Relaxed structures: P63mc BeO(10-10) on I4/mmm Rb2CaH4(001)

5 cells of BeO(10-10) on 3 of Rb2CaH4(001), with [0001] along [010]; the film is strained by +2.1% and −0.5% in the plane and −0.1% along its normal. The learned potential PET-MAD placed the film on the substrate, for up to three pairs of terminations. DFT then relaxed up to 6 Å on each side of the interface, with the rest of the substrate held and the rest of the film rigid, and the same atoms of each slab alone.

The strained slab of P63mc BeO(10-10) alone (70 Be and 70 O atoms), relaxed in r2SCAN+rVV10:
140
Lattice="4.459 0 0 0 13.3771 0 0 0 28" pbc="T T F"
O 2.803 0.156 6.692
O 2.803 2.831 6.692
O 2.803 5.507 6.692
O 2.803 8.182 6.692
O 2.803 10.858 6.692
Be 4.291 0.156 6.9
Be 4.291 2.832 6.9
Be 4.291 5.507 6.9
Be 4.291 8.182 6.9
Be 4.291 10.858 6.9
Be 2.229 1.494 7.308
Be 2.229 4.169 7.308
Be 2.229 6.844 7.308
Be 2.229 9.52 7.308
Be 2.229 12.195 7.308
O 0.536 1.494 7.37
O 0.536 4.169 7.37
O 0.536 6.845 7.37
O 0.536 9.52 7.37
O 0.536 12.195 7.37
O 2.773 1.493 8.977
Be 4.427 1.494 9.003
O 2.772 4.168 8.977
Be 4.426 4.169 9.003
O 2.773 6.843 8.977
Be 4.427 6.845 9.003
O 2.773 9.519 8.977
Be 4.427 9.52 9.003
O 2.773 12.194 8.977
Be 4.426 12.195 9.003
O 0.538 0.156 9.733
Be 2.228 0.155 9.724
O 0.538 2.832 9.733
Be 2.228 2.83 9.724
O 0.538 5.507 9.733
Be 2.228 5.506 9.724
O 0.539 8.182 9.733
Be 2.228 8.181 9.724
O 0.538 10.858 9.733
Be 2.228 10.857 9.724
O 2.767 0.153 11.285
Be 4.442 0.158 11.29
O 2.767 2.829 11.285
Be 4.442 2.833 11.29
O 2.767 5.504 11.285
Be 4.442 5.508 11.29
O 2.767 8.18 11.285
Be 4.442 8.184 11.29
O 2.767 10.855 11.285
Be 4.442 10.859 11.29
O 0.538 1.493 12.067
Be 2.212 1.494 12.061
O 0.538 4.168 12.067
Be 2.212 4.169 12.061
O 0.538 6.844 12.067
Be 2.212 6.845 12.061
O 0.538 9.519 12.067
Be 2.212 9.52 12.061
O 0.538 12.194 12.067
Be 2.212 12.195 12.061
O 2.767 1.491 13.61
Be 4.442 1.495 13.615
O 2.767 4.166 13.61
Be 4.442 4.171 13.615
O 2.767 6.842 13.61
Be 4.442 6.846 13.615
O 2.767 9.517 13.61
Be 4.442 9.522 13.615
O 2.767 12.193 13.61
Be 4.442 12.197 13.615
O 0.538 0.155 14.392
Be 2.212 0.156 14.386
O 0.538 2.83 14.392
Be 2.212 2.831 14.386
O 0.538 5.506 14.392
Be 2.212 5.507 14.386
O 0.538 8.181 14.392
Be 2.212 8.182 14.386
O 0.538 10.857 14.392
Be 2.212 10.858 14.386
O 2.767 0.153 15.935
Be 4.442 0.158 15.94
O 2.767 2.829 15.935
Be 4.442 2.833 15.94
O 2.767 5.504 15.935
Be 4.442 5.508 15.94
O 2.767 8.18 15.935
Be 4.442 8.184 15.94
O 2.767 10.855 15.935
Be 4.442 10.859 15.94
O 0.538 1.493 16.717
Be 2.212 1.494 16.711
O 0.538 4.168 16.717
Be 2.212 4.169 16.711
O 0.538 6.844 16.717
Be 2.212 6.845 16.711
O 0.538 9.519 16.717
Be 2.212 9.52 16.711
O 0.538 12.194 16.717
Be 2.212 12.195 16.711
O 2.772 1.493 18.264
Be 4.456 1.493 18.271
O 2.772 4.168 18.264
Be 4.456 4.168 18.271
O 2.772 6.844 18.264
Be 4.456 6.844 18.271
O 2.772 9.519 18.264
Be 4.456 9.519 18.271
O 2.772 12.195 18.264
Be 4.456 12.195 18.271
O 0.545 0.155 19.019
Be 2.198 0.156 18.989
O 0.545 2.831 19.019
Be 2.198 2.831 18.989
O 0.545 5.506 19.019
Be 2.198 5.507 18.989
O 0.545 8.181 19.019
Be 2.198 8.182 18.989
O 0.545 10.857 19.019
Be 2.198 10.857 18.989
O 2.771 0.155 20.619
O 2.771 2.83 20.619
O 2.771 5.506 20.619
O 2.771 8.181 20.619
O 2.771 10.857 20.619
Be 0.002 0.156 20.675
Be 0.002 2.832 20.675
Be 0.002 5.507 20.675
Be 0.002 8.182 20.675
Be 0.002 10.858 20.675
Be 2.065 1.493 21.082
Be 2.065 4.168 21.082
Be 2.065 6.844 21.082
Be 2.065 9.519 21.082
Be 2.065 12.195 21.082
O 0.575 1.494 21.3
O 0.575 4.169 21.3
O 0.575 6.845 21.3
O 0.575 9.52 21.3
O 0.575 12.196 21.3
